Relaxed structures: R-3m LiPb(11-20) on R-3m Bi4Se3(0001)

9 cells of LiPb(11-20) on 10 of Bi4Se3(0001), with [4-40-1] along [41-50]; the film is strained by +3.5% and −3.2% in the plane and +0.1% along its normal. The learned potential PET-MAD placed the film on the substrate, for up to three pairs of terminations. DFT then relaxed up to 6 Å on each side of the interface, with the rest of the substrate held and the rest of the film rigid, and the same atoms of each slab alone.

The interface (40 Bi, 45 Li, 45 Pb and 30 Se atoms), relaxed in r2SCAN+rVV10:
160
Lattice="-2.1374 11.1063 0 -12.8244 -7.4042 0 0 0 38.4" pbc="T T F"
Se -12.823 -7.4 7.256
Se -10.685 -3.698 7.256
Se -6.411 -3.698 7.256
Se -12.823 0.004 7.256
Se -8.548 0.004 7.256
Se -4.273 0.004 7.256
Se -10.685 3.706 7.256
Se -6.411 3.706 7.256
Se -2.136 3.706 7.256
Se -4.273 7.409 7.256
Bi -12.822 -4.931 8.718
Bi -8.547 -4.931 8.718
Bi -10.684 -1.229 8.718
Bi -6.409 -1.229 8.718
Bi -2.134 -1.229 8.718
Bi -12.822 2.473 8.718
Bi -8.547 2.473 8.718
Bi -4.272 2.473 8.718
Bi -6.409 6.175 8.718
Bi -2.134 6.175 8.718
Se -10.685 -6.167 10.614
Se -12.822 -2.465 10.614
Se -8.547 -2.465 10.614
Se -4.272 -2.465 10.614
Se -10.685 1.237 10.614
Se -6.41 1.237 10.614
Se -2.135 1.237 10.614
Se -8.547 4.939 10.614
Se -4.272 4.939 10.614
Se -2.135 8.642 10.614
Bi -10.687 -3.702 12.436
Bi -6.412 -3.702 12.436
Bi -12.824 0 12.436
Bi -8.55 0 12.436
Bi -4.275 0 12.436
Bi 0 0 12.436
Bi -10.687 3.702 12.436
Bi -6.412 3.702 12.436
Bi -2.137 3.702 12.436
Bi -4.275 7.404 12.436
Se -12.822 -4.949 13.964
Se -8.553 -4.939 13.959
Se -10.675 -1.243 13.963
Se -6.407 -1.248 13.961
Se -12.827 2.472 13.961
Se -8.542 2.473 13.964
Se -4.266 2.463 13.964
Se -6.407 6.179 13.966
Se -2.127 6.181 13.96
Se -4.268 9.865 13.964
Bi -10.676 1.276 16.341
Bi -12.786 -2.478 16.423
Bi -6.429 1.176 16.407
Bi -8.582 5.001 16.449
Bi -4.254 4.958 16.356
Bi -2.083 8.687 16.548
Bi -8.547 -2.513 16.566
Bi -4.262 -2.445 16.63
Bi -2.136 1.195 16.575
Bi -12.829 4.926 16.606
Bi -6.402 3.697 18.043
Bi -12.721 -0.005 18.175
Bi -8.609 0.049 18.156
Bi -10.631 3.654 18.222
Bi -2.137 3.761 18.152
Bi -4.219 7.344 18.228
Bi -10.723 -3.676 18.276
Bi -4.336 0.071 18.306
Bi -8.546 7.39 18.322
Bi -0.01 0 18.355
Li -3.576 5.067 20.802
Li -2.543 8.432 20.781
Li -5.479 -1.503 20.928
Li -10.478 -0.25 20.903
Li -4.502 1.743 20.978
Li -9.473 3.058 21.031
Li -11.462 -3.564 21.14
Li -8.584 6.301 21.115
Li -12.258 -6.801 21.179
Pb -13.489 -1.334 21.223
Pb -12.443 2.031 21.18
Pb -8.471 -2.493 21.253
Pb -2.448 -0.509 21.257
Pb -7.444 0.794 21.264
Pb -1.539 2.748 21.289
Pb -6.523 4.065 21.285
Pb -11.508 5.345 21.254
Pb -5.657 7.331 21.284
Pb -10.078 1.407 23.549
Pb -4.093 3.46 23.531
Pb -3.201 6.763 23.465
Pb -6.087 -3.074 23.58
Pb -11.035 -1.86 23.577
Pb -5.047 0.161 23.565
Pb -9.18 4.713 23.633
Pb -2.192 10.014 23.567
Pb -11.935 -5.168 23.676
Li -9.034 -4.102 23.801
Li -8.08 -0.824 23.798
Li -13.059 0.375 23.751
Li -2.11 1.153 23.816
Li -7.126 2.444 23.82
Li -12.124 3.66 23.766
Li -1.173 4.499 23.799
Li -6.216 5.748 23.837
Li -5.225 9.011 23.816
Li -12.298 -6.861 26.244
Li -11.348 -3.57 26.244
Pb -8.379 -2.542 26.244
Li -5.411 -1.513 26.244
Pb -13.367 -1.307 26.244
Pb -2.442 -0.485 26.244
Li -10.398 -0.279 26.244
Pb -7.43 0.749 26.244
Li -4.461 1.778 26.244
Pb -12.417 1.983 26.244
Pb -1.492 2.806 26.244
Li -9.448 3.012 26.244
Pb -6.48 4.04 26.244
Li -3.511 5.068 26.244
Pb -11.467 5.274 26.244
Li -8.498 6.302 26.244
Pb -5.53 7.331 26.244
Li -2.561 8.359 26.244
Li -8.858 -4.184 28.677
Li -7.908 -0.893 28.677
Li -12.896 0.341 28.677
Li -1.971 1.164 28.677
Li -6.958 2.398 28.677
Li -11.946 3.632 28.677
Li -1.021 4.455 28.677
Li -6.008 5.689 28.677
Li -5.058 8.979 28.677
Pb -11.83 -5.214 28.775
Pb -5.892 -3.157 28.775
Pb -10.88 -1.923 28.775
Pb -4.942 0.133 28.775
Pb -9.93 1.367 28.775
Pb -3.992 3.424 28.775
Pb -8.98 4.658 28.775
Pb -3.043 6.715 28.775
Pb -2.092 10.006 28.775
Li -12.3 -6.858 31.235
Li -11.35 -3.568 31.235
Pb -8.383 -2.539 31.22
Li -5.413 -1.511 31.235
Pb -13.371 -1.305 31.22
Pb -2.446 -0.483 31.22
Li -10.4 -0.277 31.235
Pb -7.433 0.751 31.22
Li -4.463 1.78 31.235
Pb -12.421 1.985 31.22
Pb -1.496 2.808 31.22
Li -9.45 3.014 31.235
Pb -6.484 4.042 31.22
Li -3.513 5.071 31.235
Pb -11.471 5.276 31.22
Li -8.5 6.305 31.235
Pb -5.534 7.333 31.22
Li -2.563 8.361 31.235

The strained slab of R-3m LiPb(11-20) alone (45 Li and 45 Pb atoms), relaxed in r2SCAN+rVV10:
90
Lattice="-2.1374 11.1063 0 -12.8244 -7.4042 0 0 0 23.04" pbc="T T F"
Li -12.186 -6.891 6.514
Li -11.23 -3.595 6.514
Pb -8.268 -2.564 6.51
Li -5.294 -1.54 6.514
Pb -13.256 -1.331 6.51
Pb -2.333 -0.509 6.51
Li -10.282 -0.306 6.514
Pb -7.32 0.725 6.509
Li -4.346 1.75 6.513
Pb -12.307 1.96 6.509
Pb -1.382 2.784 6.509
Li -9.335 2.982 6.513
Pb -6.373 4.017 6.511
Li -3.395 5.042 6.513
Pb -11.358 5.251 6.51
Li -8.38 6.279 6.514
Pb -5.418 7.308 6.509
Li -2.445 8.332 6.514
Pb -12.305 -5.09 8.991
Li -9.375 -4.054 9.04
Pb -6.369 -3.033 8.995
Pb -11.355 -1.799 8.994
Li -8.427 -0.762 9.04
Pb -5.418 0.258 8.994
Li -13.414 0.471 9.039
Li -2.489 1.296 9.04
Pb -10.407 1.491 8.994
Li -7.478 2.527 9.04
Pb -4.469 3.548 8.992
Li -12.464 3.763 9.04
Li -1.538 4.585 9.04
Pb -9.454 4.782 8.991
Li -6.525 5.82 9.039
Pb -3.518 6.839 8.994
Li -5.576 9.11 9.04
Pb -2.569 10.13 8.994
Li -12.358 -6.847 11.53
Li -11.408 -3.556 11.53
Pb -8.44 -2.528 11.53
Li -5.471 -1.499 11.53
Pb -13.427 -1.294 11.53
Pb -2.503 -0.471 11.53
Li -10.459 -0.265 11.53
Pb -7.49 0.763 11.53
Li -4.521 1.791 11.53
Pb -12.477 1.997 11.53
Pb -1.553 2.82 11.53
Li -9.509 3.025 11.53
Pb -6.54 4.054 11.53
Li -3.571 5.082 11.53
Pb -11.527 5.288 11.53
Li -8.559 6.316 11.53
Pb -5.59 7.345 11.53
Li -2.621 8.373 11.53
Li -8.919 -4.17 13.963
Li -7.969 -0.879 13.963
Li -12.956 0.355 13.963
Li -2.031 1.178 13.963
Li -7.019 2.412 13.963
Li -12.006 3.646 13.963
Li -1.081 4.468 13.963
Li -6.069 5.702 13.963
Li -5.119 8.993 13.963
Pb -11.89 -5.2 14.061
Pb -5.953 -3.144 14.061
Pb -10.94 -1.91 14.061
Pb -5.003 0.147 14.061
Pb -9.99 1.381 14.061
Pb -4.053 3.438 14.061
Pb -9.04 4.672 14.061
Pb -3.103 6.729 14.061
Pb -2.153 10.019 14.061
Li -12.361 -6.845 16.521
Li -11.411 -3.554 16.521
Pb -8.444 -2.526 16.505
Li -5.473 -1.497 16.521
Pb -13.431 -1.292 16.505
Pb -2.507 -0.469 16.505
Li -10.461 -0.263 16.521
Pb -7.494 0.765 16.505
Li -4.523 1.794 16.521
Pb -12.481 1.999 16.505
Pb -1.557 2.822 16.505
Li -9.511 3.028 16.521
Pb -6.544 4.056 16.505
Li -3.573 5.084 16.521
Pb -11.531 5.29 16.505
Li -8.561 6.318 16.521
Pb -5.594 7.347 16.505
Li -2.623 8.375 16.521

The interface (40 Bi, 45 Li, 45 Pb and 30 Se atoms), relaxed in r2SCAN+rVV10:
160
Lattice="-2.1374 11.1063 0 -12.8244 -7.4042 0 0 0 38.4" pbc="T T F"
Bi -10.686 -6.17 7.298
Bi -12.824 -2.468 7.298
Bi -8.549 -2.468 7.298
Bi -4.274 -2.468 7.298
Bi -10.687 1.234 7.298
Bi -6.412 1.234 7.298
Bi -2.137 1.234 7.298
Bi -8.549 4.936 7.298
Bi -4.274 4.936 7.298
Bi -2.137 8.638 7.298
Bi -12.823 -7.404 9.046
Bi -10.685 -3.702 9.046
Bi -6.41 -3.702 9.046
Bi -12.823 0 9.046
Bi -8.548 0 9.046
Bi -4.273 0 9.046
Bi -10.685 3.702 9.046
Bi -6.411 3.702 9.046
Bi -2.136 3.702 9.046
Bi -4.273 7.404 9.046
Se -12.823 -4.935 11.642
Se -8.548 -4.935 11.642
Se -10.686 -1.233 11.642
Se -6.411 -1.233 11.642
Se -2.136 -1.233 11.642
Se -12.823 2.469 11.642
Se -8.548 2.469 11.642
Se -4.273 2.469 11.642
Se -6.411 6.171 11.642
Se -2.136 6.171 11.642
Bi -10.687 -6.17 13.144
Bi -12.824 -2.468 13.144
Bi -8.55 -2.468 13.144
Bi -4.275 -2.468 13.144
Bi -10.687 1.234 13.144
Bi -6.412 1.234 13.144
Bi -2.137 1.234 13.144
Bi -8.55 4.936 13.144
Bi -4.275 4.936 13.144
Bi -2.137 8.638 13.144
Se -6.423 -3.65 15.012
Se -12.813 -0.05 15.025
Se -0.016 0.078 15.044
Se -6.411 3.649 14.994
Se -10.657 3.756 14.973
Se -4.243 7.488 14.998
Se -10.674 -3.722 15.11
Se -8.567 -0.088 15.102
Se -4.268 -0.049 15.097
Se -2.123 3.622 15.097
Bi -12.781 2.423 16.668
Bi -6.391 6.163 16.705
Bi -12.821 -4.988 16.832
Bi -8.529 2.473 16.793
Bi -10.648 6.126 16.778
Bi -2.135 6.17 16.761
Bi -4.279 9.841 16.816
Bi -10.674 -1.254 16.864
Bi -6.447 -1.263 16.899
Bi -4.31 2.465 16.853
Se -10.753 1.29 18.322
Se -8.412 4.906 18.319
Se -4.364 4.932 18.321
Se -6.315 8.546 18.341
Se -1.979 8.598 18.295
Se -8.578 -2.517 18.414
Se -12.964 -2.42 18.438
Se -6.512 1.242 18.378
Se -2.159 1.307 18.432
Se -12.686 4.882 18.392
Li -12.23 2.845 20.146
Li -1.567 3.435 20.113
Li -13.385 -0.5 20.2
Li -6.399 4.734 20.163
Li -9.261 -5.023 20.427
Li -5.437 8.088 20.739
Li -2.447 0.285 20.797
Li -7.424 1.457 20.801
Li -8.244 -1.818 20.864
Pb -8.393 7.005 21.221
Pb -12.321 -6.098 21.307
Pb -11.242 -2.856 21.308
Pb -5.345 -0.756 21.284
Pb -10.343 0.365 21.328
Pb -4.445 2.557 21.287
Pb -9.473 3.729 21.272
Pb -3.333 5.84 21.314
Pb -2.547 9.171 21.354
Pb -12.844 1.074 23.338
Pb -13.725 -2.226 23.41
Pb -6.936 3.166 23.405
Pb -11.935 4.359 23.379
Pb -5.925 6.402 23.37
Pb -8.752 -3.49 23.455
Pb -2.925 -1.376 23.513
Pb -7.813 -0.162 23.525
Pb -1.963 1.948 23.452
Li -5.836 -2.456 23.799
Li -4.894 0.909 23.822
Li -9.88 2.099 23.835
Li -3.918 4.188 23.835
Li -8.939 5.384 23.808
Li -11.756 -4.487 23.851
Li -10.797 -1.229 23.874
Li -14.898 3.379 23.875
Li -2.981 7.459 23.865
Pb -12.236 -6.125 26.244
Li -9.268 -5.096 26.244
Pb -11.287 -2.834 26.244
Li -8.318 -1.806 26.244
Pb -5.349 -0.777 26.244
Li -13.305 -0.572 26.244
Li -2.381 0.251 26.244
Pb -10.337 0.457 26.244
Li -7.368 1.485 26.244
Pb -4.399 2.514 26.244
Li -12.355 2.719 26.244
Li -1.431 3.542 26.244
Pb -9.387 3.748 26.244
Li -6.418 4.776 26.244
Pb -3.449 5.804 26.244
Pb -8.437 7.038 26.244
Li -5.468 8.067 26.244
Pb -2.499 9.095 26.244
Li -11.765 -4.476 28.677
Li -5.828 -2.419 28.677
Li -10.815 -1.185 28.677
Li -4.878 0.871 28.677
Li -9.865 2.105 28.677
Li -14.853 3.339 28.677
Li -3.928 4.162 28.677
Li -8.916 5.396 28.677
Li -2.978 7.453 28.677
Pb -8.8 -3.45 28.775
Pb -13.787 -2.216 28.775
Pb -2.862 -1.393 28.775
Pb -7.849 -0.159 28.775
Pb -12.837 1.075 28.775
Pb -1.912 1.898 28.775
Pb -6.9 3.132 28.775
Pb -11.887 4.366 28.775
Pb -5.95 6.422 28.775
Pb -12.241 -6.123 31.22
Li -9.27 -5.094 31.235
Pb -11.291 -2.832 31.22
Li -8.32 -1.803 31.235
Pb -5.353 -0.775 31.22
Li -13.307 -0.569 31.235
Li -2.383 0.253 31.235
Pb -10.341 0.459 31.22
Li -7.37 1.487 31.235
Pb -4.403 2.516 31.22
Li -12.357 2.721 31.235
Li -1.433 3.544 31.235
Pb -9.391 3.75 31.22
Li -6.42 4.778 31.235
Pb -3.453 5.806 31.22
Pb -8.441 7.04 31.22
Li -5.47 8.069 31.235
Pb -2.503 9.097 31.22
